Mn2Co8Al5In (P2/m)

This crystal was derived from MnCo4Ga3 (R-3m; itself a constructed crystal) by replacing Ga by In, then replacing 83.3% of the In by Al in an ordered pattern.

The geometry is from r2SCAN (our DFT code, 500 eV cutoff) under symmetry constraints. Single-point runs followed with the hybrid HSE06 (our DFT code).

Computing times, on virtual CPUs of a shared AMD EPYC server
Method | k-points | One run
r2SCAN (our DFT code) | 7×5×5 | 2.3 min on 2 CPUs
r2SCAN (VASP) | 7×5×5 | not given
r2SCAN (our DFT code, second run) | 7×5×5 | 1.9 min on 2 CPUs
HSE06 (our DFT code) | 7×5×5 | 3 min on 16 CPUs
HISS (our DFT code) | 7×5×5 | 2.8 min on 16 CPUs
PBEsol+DMFT (w2dynamics) | 8×6×6 | not given
One run is the wall time to compute the 16-atom cell from scratch, at fixed geometry with those k-points, plus any analysis of its bands, orbitals and charges, which differs between methods. DMFT's k-points and times are for primitive cells, which can have fewer atoms, and one run covers its bands and all the iterations of its loop.

r2SCAN tends to overstate a metal's moments. The formation energy's elemental references include antiferromagnetic fcc Mn. HSE06 tends to make a metal's bands too wide and its moments too large, so a GGA is often nearer to measurement. The density of states is a broadened average over interpolated bands, and can be 20% or more from the value at the Fermi level itself. The spins were started parallel, and another order may lie lower.

{"space_group": "P2/m (No. 10)", "abc_angstrom": [7.055, 4.05, 7.082], "angles": [90, 109.61, 90], "sites": [["Mn", "1a", 0, 0, 0], ["Mn", "1e", 0.5, 0.5, 0], ["Co", "2m", 0.1165, 0, 0.3741], ["Co", "2n", 0.366, 0.5, 0.6305], ["Co", "2n", 0.1244, 0.5, 0.8722], ["Co", "2m", 0.3736, 0, 0.1198], ["Al", "1f", 0, 0.5, 0.5], ["In", "1g", 0.5, 0, 0.5], ["Al", "2m", 0.7513, 0, 0.2428], ["Al", "2n", 0.242, 0.5, 0.2388]]}

Formation energy (eV/atom): r2SCAN gives −0.324
Spin moment per atom (μB): r2SCAN gives 0.66, HSE06 gives 0.98
Volume per atom (Å³): r2SCAN gives 11.91
Density of states within 0.4 eV of E_F (states/eV per atom): r2SCAN gives 0.56, HSE06 gives 0.33

It has no band gap in r2SCAN, and the states at the Fermi level are mainly Co d. It has none in HSE06 or HISS either. Dynamical mean-field theory (PBEsol+DMFT in w2dynamics; U = 7.3 eV and J = 0.88 eV on Co d; U = 6 eV and J = 0.76 eV on Mn d) describes the paramagnet at 600 K. Such results depend on U and J. The paramagnet is a metal whose carriers scatter off the localised d electrons of Mn, so no mass enhancement is given. It has unscreened d moments of up to 3.4 μB.

At 0 K, the machine-learned potential SevenNet-0 finds no imaginary vibration in a supercell of 32 atoms. Its r2SCAN energy of mixing from MnCo4In3 and MnCo4Al3 in the R-3m structure is +35 meV/atom.